Relaxed structures from a DFT study of these cases:
- pseudomorphic Ir on Au(110)
- Ir (Fm-3m)

They can include metastable forms and reference structures, such as a clean host or a free molecule. Learned potentials proposed many of the starting structures, and made any amorphous part.

Whole layers (Au11Ir), relaxed in r2SCAN+rVV10 with the first 3 atoms held:
12
Lattice="2.8996 0 0 0 4.1007 0 0 0 36.5" pbc="T T F"
Au 0 0 2
Au 1.45 2.05 3.45
Au 0 0 4.9
Au 1.45 2.05 6.354
Au 0 0 7.798
Au 1.45 2.05 9.256
Au 0 0 10.696
Au 1.45 2.05 12.149
Au 0 0 13.612
Au 1.45 2.05 14.965
Au 0 0 16.955
Ir 1.45 2.05 17.62

Whole layers (Au11Ir), relaxed in r2SCAN+rVV10 with the first 3 atoms held:
12
Lattice="2.8996 0 0 0 4.1007 0 0 0 36.5" pbc="T T F"
Au 0 0 2
Au 1.45 2.05 3.45
Au 0 0 4.9
Au 1.449 2.05 6.354
Au 2.899 0 7.797
Au 1.448 2.05 9.257
Au 2.898 0 10.693
Au 1.447 2.05 12.157
Au 2.895 4.1 13.601
Au 1.444 2.05 15.012
Au 1.454 4.1 16.977
Ir 0.004 2.05 17.496

Whole layers (Au11Ir), relaxed in PBEsol with the first 3 atoms held:
12
Lattice="2.8872 0 0 0 4.0832 0 0 0 36.3441" pbc="T T F"
Au 0 0 1.992
Au 1.444 2.042 3.435
Au 0 0 4.879
Au 1.444 2.042 6.322
Au 0 0 7.762
Au 1.444 2.042 9.208
Au 0 0 10.646
Au 1.444 2.042 12.087
Au 0 0 13.547
Au 1.444 2.042 14.895
Au 0 0 16.837
Ir 1.444 2.042 17.543

Whole layers (Au11Ir), relaxed in PBEsol with the first 3 atoms held:
12
Lattice="2.8872 0 0 0 4.0832 0 0 0 36.3441" pbc="T T F"
Au 0 0 1.992
Au 1.444 2.042 3.435
Au 0 0 4.879
Au 1.443 2.041 6.324
Au 2.885 0 7.763
Au 1.44 2.041 9.212
Au 2.883 4.082 10.645
Au 1.438 2.041 12.1
Au 2.88 4.082 13.539
Au 1.435 2.041 14.946
Au 1.428 4.082 16.893
Ir 2.872 2.04 17.425

Whole layers (Au11Ir), relaxed in rev-vdW-DF2 with the first 3 atoms held:
12
Lattice="2.9225 0 0 0 4.133 0 0 0 36.7876" pbc="T T F"
Au 0 0 2.016
Au 1.461 2.067 3.477
Au 0 0 4.938
Au 1.461 2.067 6.402
Au 0 0 7.857
Au 1.461 2.067 9.324
Au 0 0 10.777
Au 1.461 2.067 12.238
Au 0 0 13.714
Au 1.461 2.067 15.079
Au 0 0 17.07
Ir 1.461 2.067 17.751

Whole layers (Au11Ir), relaxed in rev-vdW-DF2 with the first 3 atoms held:
12
Lattice="2.9225 0 0 0 4.133 0 0 0 36.7876" pbc="T T F"
Au 0 0 2.016
Au 1.461 2.067 3.477
Au 0 0 4.938
Au 1.46 2.066 6.403
Au 2.919 4.131 7.858
Au 1.456 2.064 9.328
Au 2.916 4.13 10.776
Au 1.451 2.063 12.25
Au 2.909 4.129 13.707
Au 1.446 2.062 15.13
Au 1.47 4.129 17.105
Ir 0.008 2.062 17.631

Whole layers (Au11Ir), relaxed in RPBE with the first 3 atoms held:
12
Lattice="2.9686 0 0 0 4.1982 0 0 0 37.368" pbc="T T F"
Au 0 0 2.048
Au 1.484 2.099 3.532
Au 0 0 5.016
Au 1.484 2.099 6.506
Au 0 0 7.98
Au 1.484 2.099 9.476
Au 0 0.001 10.943
Au 1.484 2.1 12.442
Au 0 0.001 13.921
Au 1.484 2.1 15.328
Au 0 4.193 17.427
Ir 1.484 2.094 18.024

Whole layers (Au11Ir), relaxed in RPBE with the first 3 atoms held:
12
Lattice="2.9686 0 0 0 4.1982 0 0 0 37.368" pbc="T T F"
Au 0 0 2.048
Au 1.484 2.099 3.532
Au 0 0 5.016
Au 1.494 2.099 6.506
Au 0.019 0 7.979
Au 1.514 2.099 9.478
Au 0.038 0 10.941
Au 1.531 2.1 12.449
Au 0.053 0.001 13.911
Au 1.541 2.1 15.377
Au 1.546 0.001 17.409
Ir 0.061 2.1 17.879

Whole layers (Au11Ir2), relaxed in PBEsol with the first 3 atoms held:
13
Lattice="2.8872 0 0 0 4.0832 0 0 0 36.3441" pbc="T T F"
Au 0 0 1.992
Au 1.444 2.042 3.435
Au 0 0 4.879
Au 1.444 2.042 6.319
Au 0 0 7.766
Au 1.444 2.042 9.204
Au 0 0 10.653
Au 1.444 2.041 12.092
Au 0 0 13.541
Au 1.444 2.041 14.975
Au 0 0 16.428
Ir 1.444 2.041 17.823
Ir 1.444 0 19.052

Whole layers (Au11Ir2), relaxed in rev-vdW-DF2 with the first 3 atoms held:
13
Lattice="2.9225 0 0 0 4.133 0 0 0 36.7876" pbc="T T F"
Au 0 0 2.016
Au 1.461 2.067 3.477
Au 0 0 4.938
Au 1.461 2.067 6.397
Au 0 0 7.862
Au 1.461 2.066 9.318
Au 0 0 10.785
Au 1.461 2.066 12.241
Au 0 0 13.707
Au 1.461 2.066 15.161
Au 0 0 16.619
Ir 1.461 2.066 18.048
Ir 1.461 0 19.262

Whole layers (Au11Ir2), relaxed in RPBE with the first 3 atoms held:
13
Lattice="2.9686 0 0 0 4.1982 0 0 0 37.368" pbc="T T F"
Au 0 0 2.048
Au 1.484 2.099 3.532
Au 0 0 5.016
Au 1.484 2.099 6.5
Au 0 0 7.987
Au 1.484 2.099 9.467
Au 0 0 10.959
Au 1.484 2.099 12.437
Au 0 0 13.927
Au 1.484 2.099 15.406
Au 0 0 16.878
Ir 1.484 2.099 18.339
Ir 1.484 0 19.512

Whole layers (Au11Ir2), relaxed in r2SCAN+rVV10 with the first 3 atoms held:
13
Lattice="2.8996 0 0 0 4.1007 0 0 0 36.5" pbc="T T F"
Au 0 0 2
Au 1.45 2.05 3.45
Au 0 0 4.9
Au 1.45 2.05 6.348
Au 0 0 7.807
Au 1.45 2.05 9.248
Au 0 0 10.709
Au 1.45 2.05 12.158
Au 0 0 13.591
Au 1.45 2.05 15.081
Au 0 0 16.397
Ir 1.45 2.05 18.227
Ir 0 0 19.031

Whole layers (Au11Ir2), relaxed in r2SCAN+rVV10 with the first 3 atoms held:
13
Lattice="2.8996 0 0 0 4.1007 0 0 0 36.5" pbc="T T F"
Au 0 0 2
Au 1.45 2.05 3.45
Au 0 0 4.9
Au 1.45 2.05 6.349
Au 0 0 7.802
Au 1.45 2.05 9.248
Au 0 0 10.704
Au 1.45 2.05 12.149
Au 0 0 13.603
Au 1.45 2.05 15.045
Au 0 0 16.494
Ir 1.45 2.05 17.915
Ir 1.45 0 19.126

Whole layers (Au11Ir2), relaxed in r2SCAN+rVV10 with the first 3 atoms held:
13
Lattice="2.8996 0 0 0 4.1007 0 0 0 36.5" pbc="T T F"
Au 0 0 2
Au 1.45 2.05 3.45
Au 0 0 4.9
Au 1.45 2.05 6.348
Au 0 0 7.808
Au 1.45 2.05 9.248
Au 0 0 10.713
Au 1.45 2.05 12.151
Au 0 0 13.607
Au 1.45 2.05 15.079
Au 0 0 16.448
Ir 0 2.05 18.308
Ir 1.45 0 18.993

Whole layers (Au11Ir2, net moment 0.5 μB), relaxed in r2SCAN+rVV10 with the first 3 atoms held:
13
Lattice="2.8996 0 0 0 4.1007 0 0 0 36.5" pbc="T T F"
Au 0 0 2
Au 1.45 2.05 3.45
Au 0 0 4.9
Au 1.45 2.05 6.347
Au 0 0 7.801
Au 1.45 2.05 9.244
Au 0 0 10.7
Au 1.45 2.05 12.147
Au 0 0 13.579
Au 1.45 2.05 15.089
Au 0 0 16.406
Ir 0 2.05 18.277
Ir 0 0 19.388

Whole layers (Au11Ir2), relaxed in r2SCAN+rVV10 with the first 3 atoms held:
13
Lattice="2.8996 0 0 0 4.1007 0 0 0 36.5" pbc="T T F"
Au 0 0 2
Au 1.45 2.05 3.45
Au 0 0 4.9
Au 1.45 2.05 6.349
Au 0 0 7.81
Au 1.45 2.05 9.251
Au 0 4.1 10.714
Au 1.449 2.05 12.16
Au 0.006 4.1 13.602
Au 1.471 2.05 15.087
Au 2.885 4.1 16.425
Ir 2.125 2.05 18.259
Ir 0.748 4.1 19.003

Whole layers (Au11Ir2), relaxed in r2SCAN+rVV10 with the first 3 atoms held:
13
Lattice="2.8996 0 0 0 4.1007 0 0 0 36.5" pbc="T T F"
Au 0 0 2
Au 1.45 2.05 3.45
Au 0 0 4.9
Au 1.447 2.05 6.349
Au 2.892 4.1 7.81
Au 1.438 2.049 9.251
Au 2.884 4.099 10.714
Au 1.432 2.048 12.16
Au 2.872 4.097 13.602
Au 1.403 2.046 15.087
Au 2.886 4.096 16.425
Ir 0.744 2.045 18.259
Ir 2.122 4.095 19.002

Whole layers (Au11Ir2), relaxed in PBEsol with the first 3 atoms held:
13
Lattice="2.8872 0 0 0 4.0832 0 0 0 36.3441" pbc="T T F"
Au 0 0 1.992
Au 1.444 2.042 3.435
Au 0 0 4.879
Au 1.444 2.042 6.319
Au 0.002 0 7.772
Au 1.447 2.042 9.208
Au 0.004 0 10.661
Au 1.446 2.042 12.104
Au 0.009 0 13.534
Au 1.47 2.042 15.018
Au 2.884 0 16.341
Ir 2.004 2.042 18.144
Ir 0.629 0 18.918

Whole layers (Au11Ir2), relaxed in rev-vdW-DF2 with the first 3 atoms held:
13
Lattice="2.9225 0 0 0 4.133 0 0 0 36.7876" pbc="T T F"
Au 0 0 2.016
Au 1.461 2.067 3.477
Au 0 0 4.938
Au 1.459 2.067 6.398
Au 2.918 0 7.869
Au 1.455 2.067 9.323
Au 2.914 0 10.795
Au 1.449 2.067 12.255
Au 2.915 0 13.705
Au 1.468 2.066 15.206
Au 2.896 0 16.548
Ir 2.099 2.066 18.384
Ir 0.713 0 19.138

Whole layers (Au11Ir2), relaxed in RPBE with the first 3 atoms held:
13
Lattice="2.9686 0 0 0 4.1982 0 0 0 37.368" pbc="T T F"
Au 0 0 2.048
Au 1.484 2.099 3.532
Au 0 0 5.016
Au 1.484 2.099 6.501
Au 2.968 0 7.996
Au 1.485 2.099 9.472
Au 0 0 10.973
Au 1.482 2.099 12.451
Au 0.005 0 13.934
Au 1.506 2.099 15.449
Au 2.946 0 16.826
Ir 2.268 2.099 18.7
Ir 0.881 0 19.407

Whole layers (Au11Ir3), relaxed in PBEsol with the first 3 atoms held:
14
Lattice="2.8872 0 0 0 4.0832 0 0 0 36.3441" pbc="T T F"
Au 0 0 1.992
Au 1.444 2.042 3.435
Au 0 0 4.879
Au 1.444 2.042 6.321
Au 0 0 7.767
Au 1.444 2.042 9.21
Au 0 0.001 10.653
Au 1.444 2.042 12.1
Au 0 0.001 13.542
Au 1.444 2.042 14.974
Au 0 0.001 16.458
Ir 1.444 2.043 17.744
Ir 1.444 0.001 19.366
Ir 0 2.043 19.915

Whole layers (Au11Ir3), relaxed in rev-vdW-DF2 with the first 3 atoms held:
14
Lattice="2.9225 0 0 0 4.133 0 0 0 36.7876" pbc="T T F"
Au 0 0 2.016
Au 1.461 2.067 3.477
Au 0 0 4.938
Au 1.461 2.067 6.4
Au 0 0 7.862
Au 1.461 2.067 9.324
Au 0 0.001 10.783
Au 1.461 2.067 12.249
Au 0 0.001 13.705
Au 1.461 2.068 15.157
Au 0 0.001 16.656
Ir 1.461 2.068 17.952
Ir 1.461 0.001 19.577
Ir 0 2.068 20.124

Whole layers (Au11Ir3), relaxed in RPBE with the first 3 atoms held:
14
Lattice="2.9686 0 0 0 4.1982 0 0 0 37.368" pbc="T T F"
Au 0 0 2.048
Au 1.484 2.099 3.532
Au 0 0 5.016
Au 1.484 2.099 6.503
Au 0 0 7.986
Au 1.484 2.099 9.475
Au 0 0 10.953
Au 1.484 2.1 12.449
Au 0 0.001 13.922
Au 1.484 2.1 15.403
Au 0 0.001 16.924
Ir 1.484 2.1 18.227
Ir 1.484 0.001 19.851
Ir 0 2.1 20.377

Whole layers (Au11Ir3), relaxed in r2SCAN+rVV10 with the first 3 atoms held:
14
Lattice="2.8996 0 0 0 4.1007 0 0 0 36.5" pbc="T T F"
Au 0 0 2
Au 1.45 2.05 3.45
Au 0 0 4.9
Au 1.451 2.05 6.352
Au 0.002 4.1 7.804
Au 1.453 2.051 9.255
Au 0.005 0.004 10.707
Au 1.456 2.055 12.156
Au 0.007 4.098 13.615
Au 1.458 2.032 15.027
Au 0.009 4.051 16.587
Ir 1.459 2.004 17.773
Ir 0.009 0.865 19.58
Ir 1.459 2.927 20.169

Whole layers (Au11Ir3), relaxed in r2SCAN+rVV10 with the first 3 atoms held:
14
Lattice="2.8996 0 0 0 4.1007 0 0 0 36.5" pbc="T T F"
Au 0 0 2
Au 1.45 2.05 3.45
Au 0 0 4.9
Au 1.45 2.051 6.347
Au 0 0.001 7.803
Au 1.45 2.051 9.25
Au 0 0.001 10.698
Au 1.45 2.052 12.161
Au 0 0.002 13.58
Au 1.45 2.052 15.088
Au 0 0.002 16.424
Ir 1.45 2.052 18.029
Ir 0 0.002 19.098
Ir 0 2.052 20.41

Whole layers (Au11Ir3), relaxed in r2SCAN+rVV10 with the first 3 atoms held:
14
Lattice="2.8996 0 0 0 4.1007 0 0 0 36.5" pbc="T T F"
Au 0 0 2
Au 1.45 2.05 3.45
Au 0 0 4.9
Au 1.45 2.051 6.351
Au 0 0.001 7.802
Au 1.45 2.051 9.253
Au 0 0.001 10.7
Au 1.45 2.051 12.157
Au 0 0.001 13.599
Au 1.45 2.052 15.044
Au 0 0.002 16.522
Ir 1.45 2.052 17.83
Ir 1.45 0.002 19.448
Ir 0 2.052 19.982

Whole layers (Au11Ir3, net moment 0.8 μB), relaxed in r2SCAN+rVV10 with the first 3 atoms held:
14
Lattice="2.8996 0 0 0 4.1007 0 0 0 36.5" pbc="T T F"
Au 0 0 2
Au 1.45 2.05 3.45
Au 0 0 4.9
Au 1.45 2.05 6.349
Au 0 0 7.8
Au 1.45 2.05 9.249
Au 0 4.1 10.696
Au 1.45 2.049 12.153
Au 0 4.099 13.593
Au 1.45 2.049 15.039
Au 0 4.099 16.51
Ir 1.45 2.049 17.805
Ir 1.45 4.099 19.239
Ir 1.45 2.049 20.495

Whole layers (Au11Ir3, net moment 1.2 μB), relaxed in r2SCAN+rVV10 with the first 3 atoms held:
14
Lattice="2.8996 0 0 0 4.1007 0 0 0 36.5" pbc="T T F"
Au 0 0 2
Au 1.45 2.05 3.45
Au 0 0 4.9
Au 1.45 2.05 6.349
Au 0 0 7.811
Au 1.45 2.05 9.254
Au 0 0 10.714
Au 1.45 2.05 12.166
Au 0 0 13.6
Au 1.45 2.051 15.116
Au 0 0 16.446
Ir 0 2.051 18.225
Ir 1.45 0 19.076
Ir 1.45 2.051 20.456

Whole layers (Au11Ir3, net moment 1.6 μB), relaxed in r2SCAN+rVV10 with the first 3 atoms held:
14
Lattice="2.8996 0 0 0 4.1007 0 0 0 36.5" pbc="T T F"
Au 0 0 2
Au 1.45 2.05 3.45
Au 0 0 4.9
Au 1.45 2.05 6.348
Au 0 0 7.804
Au 1.45 2.05 9.248
Au 0 0 10.702
Au 1.45 2.05 12.157
Au 0 0 13.576
Au 1.45 2.051 15.11
Au 0 0 16.411
Ir 0 2.051 18.072
Ir 1.45 0 19.412
Ir 0 2.051 20.486

Whole layers (Au11Ir3), relaxed in r2SCAN+rVV10 with the first 3 atoms held:
14
Lattice="2.8996 0 0 0 4.1007 0 0 0 36.5" pbc="T T F"
Au 0 0 2
Au 1.45 2.05 3.45
Au 0 0 4.9
Au 1.45 2.051 6.349
Au 0 0.001 7.805
Au 1.45 2.052 9.254
Au 0 0.002 10.7
Au 1.45 2.053 12.169
Au 0 0.002 13.57
Au 1.45 2.053 15.137
Au 0 0.003 16.4
Ir 0 2.053 18.056
Ir 0 0.003 19.649
Ir 1.45 2.053 20.164

Whole layers (Au11Ir3, net moment 1.3 μB), relaxed in r2SCAN+rVV10 with the first 3 atoms held:
14
Lattice="2.8996 0 0 0 4.1007 0 0 0 36.5" pbc="T T F"
Au 0 0 2
Au 1.45 2.05 3.45
Au 0 0 4.9
Au 1.45 2.05 6.345
Au 0 0 7.8
Au 1.45 2.05 9.245
Au 0 0 10.691
Au 1.45 2.051 12.154
Au 0 0 13.561
Au 1.45 2.051 15.108
Au 0 0 16.381
Ir 0 2.051 18.11
Ir 0 0.001 19.439
Ir 0 2.051 20.713

Whole layers (Au11Ir, net moment 0.9 μB), relaxed in r2SCAN+rVV10 with the first 3 atoms held:
12
Lattice="2.8996 0 0 0 4.1007 0 0 0 36.5" pbc="T T F"
Au 0 0 2
Au 1.45 2.05 3.45
Au 0 0 4.9
Au 1.45 2.05 6.346
Au 0 0 7.806
Au 1.45 2.05 9.247
Au 0 0 10.711
Au 1.45 2.05 12.141
Au 0 0 13.616
Au 1.45 2.05 15.004
Ir 0 0 16.505
Au 1.45 2.05 17.726

Whole layers (Au11Ir), relaxed in PBEsol with the first 3 atoms held:
12
Lattice="2.8872 0 0 0 4.0832 0 0 0 36.3441" pbc="T T F"
Au 0 0 1.992
Au 1.444 2.042 3.435
Au 0 0 4.879
Au 1.444 2.042 6.316
Au 0 0 7.768
Au 1.444 2.042 9.202
Au 0 0 10.657
Au 1.444 2.042 12.081
Au 0 0 13.547
Au 1.444 2.042 14.929
Ir 0 0 16.429
Au 1.444 2.042 17.623

Whole layers (Au11Ir), relaxed in rev-vdW-DF2 with the first 3 atoms held:
12
Lattice="2.9225 0 0 0 4.133 0 0 0 36.7876" pbc="T T F"
Au 0 0 2.016
Au 1.461 2.067 3.477
Au 0 0 4.938
Au 1.461 2.067 6.395
Au 0 0 7.865
Au 1.461 2.067 9.317
Au 0 0 10.791
Au 1.461 2.067 12.232
Au 0 0 13.717
Au 1.461 2.067 15.115
Ir 0 0 16.622
Au 1.461 2.067 17.841

Whole layers (Au11Ir, net moment 0.6 μB), relaxed in RPBE with the first 3 atoms held:
12
Lattice="2.9686 0 0 0 4.1982 0 0 0 37.368" pbc="T T F"
Au 0 0 2.048
Au 1.484 2.099 3.532
Au 0 0 5.016
Au 1.484 2.099 6.497
Au 0 0 7.991
Au 1.484 2.099 9.466
Au 0 0 10.967
Au 1.484 2.099 12.429
Au 0 0 13.942
Au 1.484 2.099 15.353
Ir 0 0 16.875
Au 1.484 2.1 18.11
